Relaxed structures: C2/m BaBiO3(111) on I-42d AgAlTe2(110)

2 cells of BaBiO3(111) on 2 of AgAlTe2(110), with [01-1] along [1-10]; the film is strained by +2.8% and −1.9% in the plane and −0.2% along its normal. The learned potential PET-MAD placed the film on the substrate, for up to three pairs of terminations. DFT then relaxed up to 6 Å on each side of the interface, with the rest of the substrate held and the rest of the film rigid, and the same atoms of each slab alone.

The interface (18 Ag, 18 Al, 32 Ba, 32 Bi, 96 O and 36 Te atoms), relaxed in r2SCAN+rVV10:
232
Lattice="5.355 7.1874 0 -9.6467 7.1874 0 0 0 57.6" pbc="T T F"
Te 0.201 2.845 6.882
Te -1.945 10.032 6.882
Te -4.881 6.291 7.529
Te 2.62 6.29 7.529
Ag -0.341 0.499 8.15
Al 2.142 3.804 8.144
Ag -2.487 7.686 8.15
Al -0.003 10.992 8.144
Ag -0.656 3.458 9.431
Ag -2.802 10.646 9.431
Te -3.523 2.705 9.619
Te -5.669 9.892 9.619
Al -5.912 7.269 9.707
Al 1.588 7.269 9.707
Te -8.35 6.293 9.855
Te -0.849 6.293 9.855
Te -4.636 6.362 11.843
Te 2.865 6.362 11.843
Al 0 0 11.934
Ag -4.823 3.594 11.934
Ag 2.677 3.594 11.934
Al -2.146 7.187 11.934
Te 0.079 2.622 12.024
Te -2.067 9.81 12.024
Te -0.994 6.216 14.084
Te -3.14 13.403 14.084
Al -1.073 3.594 14.174
Ag -5.896 7.187 14.174
Ag 1.605 7.187 14.174
Al -3.219 10.781 14.174
Te -3.563 2.768 14.265
Te -5.709 9.956 14.265
Te 0.187 2.768 16.324
Te -1.959 9.956 16.324
Ag 0 0 16.415
Al -4.823 3.594 16.415
Al 2.677 3.594 16.415
Ag -2.146 7.187 16.415
Te -4.745 6.216 16.506
Te 2.756 6.216 16.506
Te -5.818 9.81 18.565
Te 1.683 9.81 18.565
Ag -1.073 3.594 18.656
Te -8.386 6.362 18.747
Te -0.886 6.362 18.747
Al -5.896 7.187 18.656
Al 1.605 7.187 18.656
Ag -3.219 10.781 18.656
Te -4.63 6.332 20.805
Te 2.849 6.381 20.808
Al -0.004 0.01 20.884
Te 0.089 2.621 20.949
Al -2.141 7.16 20.905
Ag -6.956 10.794 20.876
Ag 0.558 10.739 20.996
Te -2.074 9.784 21.052
Te -2.995 13.377 22.92
Al -1.082 3.513 23.106
Te -1.088 6.16 23.1
Ag 1.475 7.243 23.055
Ag -5.755 7.414 23.1
Al -3.501 10.782 23.069
Te -5.955 10.14 23.337
Te -3.551 2.769 23.426
Ag -3.193 7.427 24.557
Ag 4.929 7.222 24.746
Te -1.89 9.777 24.918
Te 2.633 5.947 25.246
Te 0.099 2.651 25.273
Te -5.276 6.025 25.525
Al -3.761 3.864 25.85
Al -7.021 10.52 26.101
O -6.167 9.113 26.51
O -2.288 4.375 26.713
O -2.423 10.168 26.801
O 1.957 6.81 26.888
O 0.847 10.187 27.186
O 2.189 3.892 27.763
Bi -0.735 8.813 27.939
Ba 0.054 5.301 28.073
Bi 3.936 5.469 28.234
Ba -4.472 8.874 28.196
Ba 2.959 8.941 28.212
Bi -3.535 5.455 28.261
Bi -8.283 8.795 28.261
Ba -2.026 12.332 28.349
O -2.296 7.099 28.626
O -4.118 14.168 28.71
O -0.078 2.779 29.32
O -4.559 11.244 29.263
O 0.675 7.806 29.431
O -1.313 10.057 29.476
O -5.116 6.183 29.622
O -2.643 4.414 29.871
O -7.064 8.505 29.972
O 3.006 5.99 30.097
O 2.842 8.87 31.111
Bi -1.099 3.439 31.215
Bi 1.57 7.132 31.23
O -2.116 12.682 31.205
Ba 2.661 3.583 31.319
O 0.354 5.38 31.343
Ba -2.186 6.995 31.338
Bi -5.97 7.105 31.313
Bi -3.251 10.69 31.251
Ba 0.501 10.658 31.297
Ba -4.369 14.223 31.366
O -4.462 8.679 31.499
O 0.196 8.139 32.469
O -4.627 11.733 32.469
O 0.195 2.186 32.594
O -4.629 5.78 32.594
O 2.65 6.621 33.008
O -2.174 10.214 33.008
O -2.171 4.257 33.137
O -6.994 7.851 33.137
O 2.433 3.553 34.095
O -2.391 7.147 34.095
Bi -3.533 5.32 34.337
Ba 0.207 5.292 34.303
Bi -8.357 8.914 34.337
Ba -4.616 8.886 34.303
Bi -0.857 8.915 34.336
Bi -5.68 12.508 34.336
Ba 2.903 8.943 34.368
Ba -1.92 12.537 34.368
O -4.679 3.497 34.574
O -9.502 7.09 34.574
O -0.068 2.787 35.541
O -4.891 6.381 35.541
O 0.462 7.615 35.666
O -4.361 11.209 35.666
O -2.438 4.862 36.08
O -7.261 8.456 36.08
O 2.92 6.092 36.209
O -1.903 9.686 36.209
O 2.7 8.982 37.166
O -2.123 12.576 37.166
Bi -1.121 3.563 37.408
Ba 2.639 3.591 37.44
Ba 5.298 7.127 37.375
Bi -5.944 7.156 37.408
Ba -2.184 7.185 37.44
Bi 1.558 7.156 37.408
Bi -3.265 10.749 37.408
Ba 0.475 10.721 37.375
O 0.412 5.332 37.645
O -4.411 8.925 37.645
O 0.2 8.216 38.612
O -4.624 11.81 38.612
O 0.198 2.263 38.737
O -4.625 5.857 38.737
O 2.653 6.698 39.152
O -2.17 10.291 39.152
O -2.167 4.334 39.281
O -6.991 7.928 39.281
O 2.436 3.63 40.238
O -2.387 7.224 40.238
Ba 0.211 5.369 40.447
Ba -4.612 8.962 40.447
Ba -2.448 1.833 40.512
Bi 1.294 1.803 40.48
Ba -7.271 5.426 40.512
Bi -3.53 5.397 40.48
Bi 3.97 5.398 40.479
Bi -0.854 8.992 40.479
O -4.676 3.573 40.717
O -9.499 7.167 40.717
O -0.064 2.864 41.684
O -4.888 6.458 41.684
O 0.466 7.692 41.809
O -4.357 11.286 41.809
O -2.434 4.939 42.224
O -7.258 8.533 42.224
O 2.924 6.169 42.353
O -1.9 9.763 42.353
O 2.704 9.059 43.31
O -2.12 12.653 43.31
Ba 5.302 7.204 43.518
Ba 0.479 10.798 43.518
Bi -1.117 3.639 43.551
Ba 2.643 3.668 43.584
Bi -5.941 7.233 43.551
Bi 1.561 7.232 43.552
Ba -2.18 7.261 43.584
Bi -3.262 10.826 43.552
O 0.415 5.409 43.789
O -4.408 9.002 43.789
O 0.203 8.293 44.756
O -4.62 11.887 44.756
O 0.202 2.34 44.881
O -4.622 5.934 44.881
O 2.657 6.774 45.295
O -2.167 10.368 45.295
O -2.164 4.411 45.425
O -6.987 8.004 45.425
O 2.451 3.652 46.438
O -2.372 7.246 46.438
Ba -2.397 1.94 46.605
Bi 1.292 1.857 46.637
Ba 0.166 5.379 46.59
Ba -7.22 5.534 46.605
Bi -3.532 5.451 46.637
Bi 3.999 5.472 46.613
Ba -4.657 8.973 46.59
Bi -0.824 9.066 46.613
O -4.737 3.664 46.803
O -9.561 7.257 46.803
O 0.751 7.769 47.698
O -4.072 11.363 47.698
O -0.175 2.959 47.787
O -4.998 6.553 47.787
O -2.45 4.862 48.28
O -7.274 8.455 48.28
O 3.168 6.08 48.766
O -1.655 9.673 48.766
O 2.96 8.885 49.443
O -1.864 12.479 49.443
O 0.496 5.389 49.541
Bi 1.593 7.233 49.498
O -4.327 8.982 49.541
Bi -3.23 10.827 49.498
Ba -4.638 3.569 49.662
Ba -2.037 7.123 49.722
Ba -9.461 7.162 49.662
Ba -6.86 10.717 49.722
Bi -0.823 3.474 49.781
Bi -5.647 7.068 49.781
O 0.652 2.343 50.613
O -4.171 5.937 50.613
O 0.301 8.198 50.697
O -4.522 11.792 50.697

The strained slab of C2/m BaBiO3(111) alone (32 Ba, 32 Bi and 96 O atoms), relaxed in r2SCAN+rVV10:
160
Lattice="5.355 7.1874 0 -9.6467 7.1874 0 0 0 38.4" pbc="T T F"
O -2.262 4.36 7.455
O -7.085 7.954 7.455
O 2.21 6.614 7.551
O -2.613 10.207 7.551
Bi 3.697 5.481 8.363
Bi -1.127 9.074 8.363
Ba 0.078 5.435 8.471
Ba -4.746 9.029 8.471
Ba 2.683 8.979 8.506
Ba -2.14 12.573 8.506
Bi 1.274 1.724 8.649
Bi -3.55 5.317 8.649
O -0.093 0.069 8.731
O 2.397 3.559 8.653
O -4.916 3.663 8.731
O -2.427 7.152 8.653
O -0.292 2.875 9.372
O -5.115 6.469 9.372
O 0.5 7.723 9.875
O -4.324 11.317 9.875
O 3.037 5.999 10.349
O -1.786 9.592 10.349
O -2.694 4.767 10.444
O -7.517 8.361 10.444
O 2.8 8.895 11.356
O -2.023 12.489 11.356
Bi -1.139 3.487 11.54
Bi -5.962 7.08 11.54
Bi 1.577 7.103 11.512
Ba 0.442 10.613 11.538
Bi -3.246 10.697 11.512
Ba -4.382 14.206 11.538
Ba -2.125 7.168 11.553
Ba -6.949 10.761 11.553
O 0.409 5.306 11.693
O -4.414 8.899 11.693
O 0.212 8.136 12.727
O -4.611 11.73 12.727
O 0.21 2.183 12.851
O -4.613 5.777 12.851
O 2.665 6.618 13.266
O -2.158 10.211 13.266
O -2.155 4.254 13.395
O -6.979 7.848 13.395
O 2.448 3.55 14.352
O -2.375 7.144 14.352
Bi -3.517 5.317 14.594
Ba 0.223 5.289 14.561
Bi -8.341 8.911 14.594
Ba -4.6 8.883 14.561
Bi -0.841 8.912 14.594
Ba 2.919 8.94 14.626
Bi -5.665 12.505 14.594
Ba -1.904 12.534 14.626
O -4.663 3.493 14.831
O -9.487 7.087 14.831
O -0.052 2.784 15.798
O -4.875 6.378 15.798
O 0.478 7.612 15.923
O -4.345 11.206 15.923
O -2.422 4.859 16.338
O -7.245 8.453 16.338
O 2.936 6.089 16.467
O -1.888 9.683 16.467
O 2.716 8.979 17.424
O -2.107 12.573 17.424
Ba 0.491 10.718 17.633
Ba -4.332 14.312 17.633
Bi -1.105 3.559 17.665
Ba 2.655 3.588 17.698
Bi -5.929 7.153 17.665
Ba -2.168 7.181 17.698
Bi 1.574 7.152 17.666
Bi -3.25 10.746 17.666
O 0.428 5.329 17.903
O -4.396 8.922 17.903
O 0.216 8.213 18.87
O -4.608 11.807 18.87
O 0.214 2.26 18.995
O -4.609 5.854 18.995
O 2.669 6.694 19.41
O -2.154 10.288 19.41
O -2.152 4.331 19.539
O -6.975 7.925 19.539
O 2.452 3.627 20.496
O -2.372 7.221 20.496
Bi 1.31 1.8 20.738
Bi -3.514 5.394 20.738
Ba 0.227 5.366 20.704
Bi 3.986 5.395 20.737
Ba -4.597 8.959 20.704
Bi -0.838 8.988 20.737
Ba -2.432 1.829 20.77
Ba -7.255 5.423 20.77
O -4.66 3.57 20.975
O -9.483 7.164 20.975
O -0.049 2.861 21.942
O -4.872 6.455 21.942
O 0.482 7.689 22.067
O -4.342 11.283 22.067
O -2.418 4.936 22.481
O -7.242 8.53 22.481
O 2.939 6.166 22.61
O -1.884 9.76 22.61
O 2.719 9.056 23.568
O -2.104 12.65 23.568
Bi -1.102 3.636 23.809
Ba 2.659 3.665 23.841
Bi -5.925 7.23 23.809
Bi 1.577 7.229 23.81
Ba 5.318 7.201 23.776
Ba -2.165 7.258 23.841
Bi -3.246 10.823 23.81
Ba 0.495 10.795 23.776
O 0.431 5.405 24.047
O -4.392 8.999 24.047
O 0.219 8.29 25.014
O -4.604 11.883 25.014
O 0.218 2.337 25.139
O -4.606 5.93 25.139
O 2.672 6.771 25.553
O -2.151 10.365 25.553
O -2.148 4.408 25.682
O -6.971 8.001 25.682
O 2.467 3.649 26.695
O -2.356 7.243 26.695
Ba 0.182 5.376 26.848
Ba -4.642 8.97 26.848
Ba -2.381 1.937 26.863
Bi 1.307 1.854 26.895
Bi -3.516 5.448 26.895
Ba -7.204 5.531 26.863
Bi 4.015 5.469 26.871
Bi -0.808 9.063 26.871
O -4.722 3.661 27.061
O -9.545 7.254 27.061
O -0.159 2.956 28.044
O -4.982 6.55 28.044
O 0.767 7.766 27.955
O -4.056 11.36 27.955
O -2.434 4.859 28.538
O -7.258 8.452 28.538
O 3.184 6.076 29.024
O -1.639 9.67 29.024
O 2.976 8.882 29.701
O -1.848 12.476 29.701
O 0.512 5.386 29.798
Bi 1.609 7.23 29.755
O -4.311 8.979 29.798
Bi -3.214 10.824 29.755
Ba -4.622 3.565 29.92
Ba -9.445 7.159 29.92
Bi -0.808 3.471 30.039
Bi -5.631 7.065 30.039
Ba -2.021 7.12 29.98
Ba -6.844 10.713 29.98
O 0.668 2.34 30.871
O -4.155 5.934 30.871
O 0.317 8.195 30.954
O -4.507 11.789 30.954

The interface (18 Ag, 18 Al, 32 Ba, 32 Bi, 96 O and 36 Te atoms), relaxed in r2SCAN+rVV10:
232
Lattice="5.355 7.1874 0 -9.6467 7.1874 0 0 0 57.6" pbc="T T F"
Te 0.201 2.845 6.762
Te -1.945 10.032 6.762
Te -4.881 6.291 7.409
Te 2.62 6.29 7.409
Ag -0.341 0.499 8.03
Al 2.142 3.804 8.024
Ag -2.487 7.686 8.03
Al -0.003 10.992 8.024
Ag -0.656 3.458 9.311
Ag -2.802 10.646 9.311
Te -3.523 2.705 9.499
Te -5.669 9.892 9.499
Al -5.912 7.269 9.588
Al 1.588 7.269 9.588
Te -8.35 6.293 9.735
Te -0.849 6.293 9.735
Te -4.636 6.362 11.723
Te 2.865 6.362 11.723
Al 0 0 11.814
Ag -4.823 3.594 11.814
Ag 2.677 3.594 11.814
Al -2.146 7.187 11.814
Te 0.079 2.622 11.905
Te -2.067 9.81 11.905
Te -0.994 6.216 13.964
Te -3.14 13.403 13.964
Te -3.563 2.768 14.146
Al -1.073 3.594 14.055
Ag -5.896 7.187 14.055
Ag 1.605 7.187 14.055
Te -5.709 9.956 14.146
Al -3.219 10.781 14.055
Te 0.187 2.768 16.205
Te -1.959 9.956 16.205
Ag 0 0 16.296
Al -4.823 3.594 16.296
Al 2.677 3.594 16.296
Ag -2.146 7.187 16.296
Te -4.745 6.216 16.386
Te 2.756 6.216 16.386
Te -5.818 9.81 18.445
Te 1.683 9.81 18.445
Ag -1.073 3.594 18.536
Al -5.896 7.187 18.536
Al 1.605 7.187 18.536
Ag -3.219 10.781 18.536
Te -8.386 6.362 18.627
Te -0.886 6.362 18.627
Te 2.901 6.309 20.648
Ag 0.336 10.857 20.609
Te -4.693 6.404 20.732
Ag 2.612 3.544 20.794
Al -2.163 7.117 20.785
Al -9.621 7.181 20.776
Te 0.019 2.595 20.901
Te -2.169 9.758 20.966
Te -0.827 6.079 22.791
Te -3.664 2.86 22.921
Te -3.148 13.433 22.938
Ag 1.929 7.342 23.007
Al -3.499 10.85 22.982
Al -1.114 3.428 23.154
Ag -5.818 7.213 23.159
Te -5.912 9.999 23.281
Ag -2.58 7.171 24.527
Ag 4.408 7.096 24.626
Te -1.964 9.815 24.949
Al -4.749 3.582 25.162
Te -0.107 2.488 25.309
Te 1.789 5.947 25.334
Te -4.852 6.168 25.526
Al -6.006 11.197 25.652
O -4.741 12.339 26.029
O 0.743 10.071 26.692
O -2.463 10.213 26.804
O 2.408 6.763 27.035
O -6.223 10.217 27.065
Bi -6.927 7.989 27.894
Bi 0.791 8.156 27.976
Bi -4.125 11.585 27.997
Bi -2.118 4.264 28.058
Ba 4.428 7.833 28.285
Ba -2.899 7.925 28.301
Ba 1.54 4.492 28.422
O -1.037 6.097 28.399
Ba -0.558 11.569 28.426
O -2.826 13.281 28.46
O 2.368 9.26 28.73
O -5.376 7.424 29.174
O -0.687 3.42 29.383
O -7.816 9.002 29.505
O -0.716 9.069 29.48
O -5.68 12.419 29.455
O -3.403 4.901 29.636
O 1.508 6.914 29.965
O -3.195 10.568 29.956
O 4.396 7.748 31.02
Ba -0.764 6.099 31.104
O -0.545 11.503 31.147
Bi 0.297 2.509 31.171
Bi -4.493 6.107 31.2
Bi 3.008 6.107 31.181
Ba 1.891 9.63 31.186
Ba -5.591 9.696 31.165
Bi -1.774 9.714 31.211
Ba -2.954 13.196 31.219
O -3.02 7.959 31.293
O 1.715 4.383 31.371
O -0.42 8.689 32.382
O -5.243 12.283 32.382
O -1.301 3.391 32.506
O -6.124 6.984 32.506
O 2.246 7.012 32.921
O -2.577 10.605 32.921
O -3.463 5.31 33.05
O -8.286 8.904 33.05
O -0.631 5.926 34.007
O -5.454 9.52 34.007
Bi -2.054 4.309 34.249
Ba 1.672 4.291 34.216
Bi -6.878 7.903 34.249
Ba -3.152 7.885 34.216
Bi 0.624 7.901 34.249
Bi -4.199 11.495 34.249
Ba -0.956 0.732 34.281
Ba -5.779 4.326 34.281
O -3.474 2.689 34.486
O -8.298 6.283 34.486
O -0.65 3.311 35.453
O -5.473 6.905 35.453
O 3.825 5.2 35.578
O -0.999 8.794 35.578
O -2.807 5.228 35.992
O -7.63 8.821 35.992
O 1.663 7.12 36.122
O -3.161 10.713 36.122
O 4.495 7.736 37.079
O -0.329 11.329 37.079
Bi 0.395 2.524 37.32
Bi -4.429 6.117 37.32
Bi 3.071 6.119 37.321
Bi -1.752 9.712 37.321
Ba 1.974 9.695 37.287
Ba -2.85 13.288 37.287
Ba -0.654 6.135 37.353
Ba -5.477 9.729 37.353
O 1.651 4.499 37.558
O -3.172 8.092 37.558
O -0.348 8.714 38.525
O -5.171 12.308 38.525
O -1.228 3.416 38.65
O -6.051 7.01 38.65
O 2.319 7.037 39.064
O -2.504 10.631 39.064
O -3.39 5.335 39.194
O -8.214 8.929 39.194
O -0.558 5.952 40.151
O -5.382 9.545 40.151
Ba -0.884 0.757 40.424
Bi -1.982 4.334 40.393
Ba 1.744 4.317 40.359
Ba -5.707 4.351 40.424
Bi -6.805 7.928 40.393
Ba -3.079 7.911 40.359
Bi 0.697 7.927 40.392
Bi -4.127 11.521 40.392
O -3.402 2.715 40.63
O -8.225 6.308 40.63
O -0.577 3.336 41.597
O -5.401 6.93 41.597
O -0.926 8.819 41.722
O -5.749 12.413 41.722
O -2.734 5.253 42.136
O -7.557 8.847 42.136
O 1.735 7.145 42.265
O -3.088 10.739 42.265
O 4.567 7.761 43.222
O -0.256 11.355 43.222
Ba -3.309 2.533 43.431
Ba -8.132 6.126 43.431
Bi 0.467 2.549 43.464
Bi -4.356 6.143 43.464
Bi 3.144 6.144 43.465
Ba -0.581 6.16 43.496
Bi -1.68 9.738 43.465
Ba -5.405 9.754 43.496
O 1.724 4.524 43.702
O -3.1 8.118 43.702
O -0.275 8.74 44.669
O -5.098 12.333 44.669
O -1.156 3.441 44.793
O -5.979 7.035 44.793
O 2.391 7.062 45.208
O -2.432 10.656 45.208
O -3.318 5.361 45.337
O -8.141 8.954 45.337
O -0.567 5.999 46.358
O -5.39 9.593 46.358
Ba -0.794 0.825 46.525
Ba 1.815 4.307 46.518
Ba -5.617 4.418 46.525
Bi -1.92 4.353 46.513
Bi -6.743 7.947 46.513
Ba -3.008 7.9 46.518
Bi 0.756 8.001 46.606
Bi -4.067 11.594 46.606
O -3.279 2.689 46.736
O -8.102 6.282 46.736
O -0.465 3.309 47.672
O 3.898 5.569 47.713
O -5.289 6.903 47.672
O -0.925 9.163 47.713
O -2.821 5.242 48.167
O -7.644 8.836 48.167
O 1.542 7.391 48.82
O -3.281 10.985 48.82
O -0.769 0.851 49.239
O -5.592 4.444 49.239
O 1.707 4.386 49.322
O -3.117 7.979 49.322
Bi 3.089 6.206 49.527
Bi -1.735 9.8 49.527
Bi 0.445 2.617 49.579
Ba -3.186 2.895 49.64
Bi -4.379 6.21 49.579
Ba -8.009 6.489 49.64
Ba -0.827 5.992 49.749
Ba -5.651 9.585 49.749
O -0.966 3.63 50.578
O -5.79 7.224 50.578
O -3.132 5.301 50.849
O -7.955 8.895 50.849

The strained slab of C2/m BaBiO3(111) alone (32 Ba, 32 Bi and 96 O atoms), relaxed in r2SCAN+rVV10:
160
Lattice="5.355 7.1874 0 -9.6467 7.1874 0 0 0 38.4" pbc="T T F"
O -0.619 8.756 7.2
O -5.442 12.351 7.2
O 2.027 6.819 7.479
O -2.795 10.414 7.479
Ba 1.893 4.473 8.382
Ba -2.931 8.069 8.382
Bi -2.029 4.256 8.532
Ba 4.237 7.575 8.455
Bi -6.853 7.848 8.532
Bi 0.619 7.845 8.46
Ba -0.584 11.168 8.455
Bi -4.204 11.439 8.46
O -0.65 6.082 8.757
O 1.859 9.601 8.815
O -5.472 9.676 8.757
O -2.965 13.197 8.816
O -0.482 3.078 9.223
O -5.306 6.671 9.223
O -0.876 8.821 9.909
O -5.7 12.415 9.909
O -2.842 4.891 10.339
O -7.665 8.486 10.339
O 1.567 7.135 10.367
O -3.256 10.73 10.367
O 4.357 7.786 11.336
O -0.466 11.379 11.336
Bi 0.324 2.447 11.467
Bi -4.5 6.041 11.467
Ba -0.727 6.142 11.537
Ba 1.874 9.621 11.529
Ba -5.55 9.736 11.537
Ba -2.95 13.215 11.529
Bi 3 6.104 11.553
Bi -1.824 9.698 11.553
O 1.644 4.453 11.679
O -3.179 8.047 11.678
O -0.435 8.689 12.725
O -5.258 12.283 12.725
O -1.315 3.391 12.85
O -6.139 6.984 12.85
O 2.232 7.012 13.265
O -2.592 10.605 13.265
O -3.478 5.31 13.394
O -8.301 8.904 13.394
O -0.646 5.926 14.351
O -5.469 9.52 14.351
Ba -0.971 0.732 14.625
Ba -5.794 4.326 14.625
Bi -2.069 4.309 14.593
Ba 1.657 4.292 14.559
Bi -6.893 7.903 14.593
Ba -3.167 7.885 14.559
Bi 0.609 7.902 14.592
Bi -4.214 11.495 14.592
O -3.489 2.689 14.83
O -8.312 6.283 14.83
O -0.665 3.311 15.797
O -5.488 6.905 15.797
O 3.81 5.2 15.922
O -1.013 8.794 15.922
O -2.821 5.228 16.337
O -7.645 8.821 16.337
O 1.648 7.12 16.466
O -3.175 10.713 16.466
O 4.48 7.736 17.423
O -0.343 11.329 17.423
Ba 1.959 9.695 17.631
Ba -2.864 13.289 17.631
Bi 0.38 2.524 17.664
Bi -4.443 6.117 17.664
Ba -0.669 6.135 17.697
Bi 3.056 6.119 17.665
Ba -5.492 9.729 17.697
Bi -1.767 9.712 17.665
O 1.636 4.499 17.902
O -3.187 8.093 17.902
O -0.362 8.714 18.869
O -5.186 12.308 18.869
O -1.243 3.416 18.994
O -6.066 7.01 18.994
O 2.304 7.037 19.408
O -2.519 10.631 19.408
O -3.405 5.336 19.538
O -8.228 8.929 19.538
O -0.573 5.952 20.495
O -5.396 9.545 20.495
Bi -1.997 4.335 20.737
Ba 1.729 4.317 20.703
Bi -6.82 7.928 20.737
Ba -3.094 7.911 20.703
Bi 0.682 7.927 20.736
Bi -4.141 11.521 20.736
Ba -0.898 0.758 20.768
Ba -5.722 4.351 20.768
O -3.416 2.715 20.974
O -8.24 6.308 20.974
O -0.592 3.337 21.941
O -5.415 6.93 21.941
O 3.883 5.226 22.066
O -0.941 8.819 22.066
O -2.749 5.253 22.48
O -7.572 8.847 22.48
O 1.72 7.145 22.609
O -3.103 10.739 22.609
O 4.553 7.761 23.566
O -0.271 11.355 23.566
Ba -3.324 2.533 23.775
Bi 0.452 2.549 23.808
Ba -8.147 6.127 23.775
Bi -4.371 6.143 23.808
Bi 3.129 6.144 23.808
Ba -0.596 6.161 23.84
Bi -1.694 9.738 23.808
Ba -5.42 9.754 23.84
O 1.709 4.524 24.045
O -3.114 8.118 24.045
O -0.29 8.74 25.012
O -5.113 12.334 25.012
O -1.17 3.442 25.137
O -5.994 7.035 25.137
O 2.377 7.063 25.552
O -2.447 10.656 25.552
O -3.332 5.361 25.681
O -8.156 8.955 25.681
O -0.582 6 26.702
O -5.405 9.593 26.702
Ba -0.809 0.825 26.868
Ba 1.801 4.307 26.862
Ba -5.632 4.419 26.868
Bi -1.935 4.354 26.857
Bi -6.758 7.947 26.857
Ba -3.022 7.901 26.862
Bi 0.741 8.001 26.95
Bi -4.082 11.594 26.95
O -3.293 2.689 27.08
O -8.117 6.283 27.08
O -0.48 3.309 28.016
O -5.303 6.903 28.016
O 3.884 5.57 28.057
O -0.94 9.163 28.057
O -2.835 5.242 28.511
O -7.659 8.836 28.511
O 1.527 7.392 29.163
O -3.296 10.985 29.163
O -0.783 0.851 29.583
O -5.607 4.444 29.583
O 1.692 4.386 29.666
O -3.131 7.979 29.666
Bi 0.43 2.617 29.923
Bi -4.393 6.211 29.923
Bi 3.074 6.206 29.871
Bi -1.749 9.8 29.871
Ba -3.201 2.895 29.984
Ba -8.024 6.489 29.984
Ba -0.842 5.992 30.093
Ba -5.665 9.585 30.093
O -0.981 3.631 30.922
O -5.804 7.224 30.922
O -3.146 5.302 31.193
O -7.97 8.895 31.193
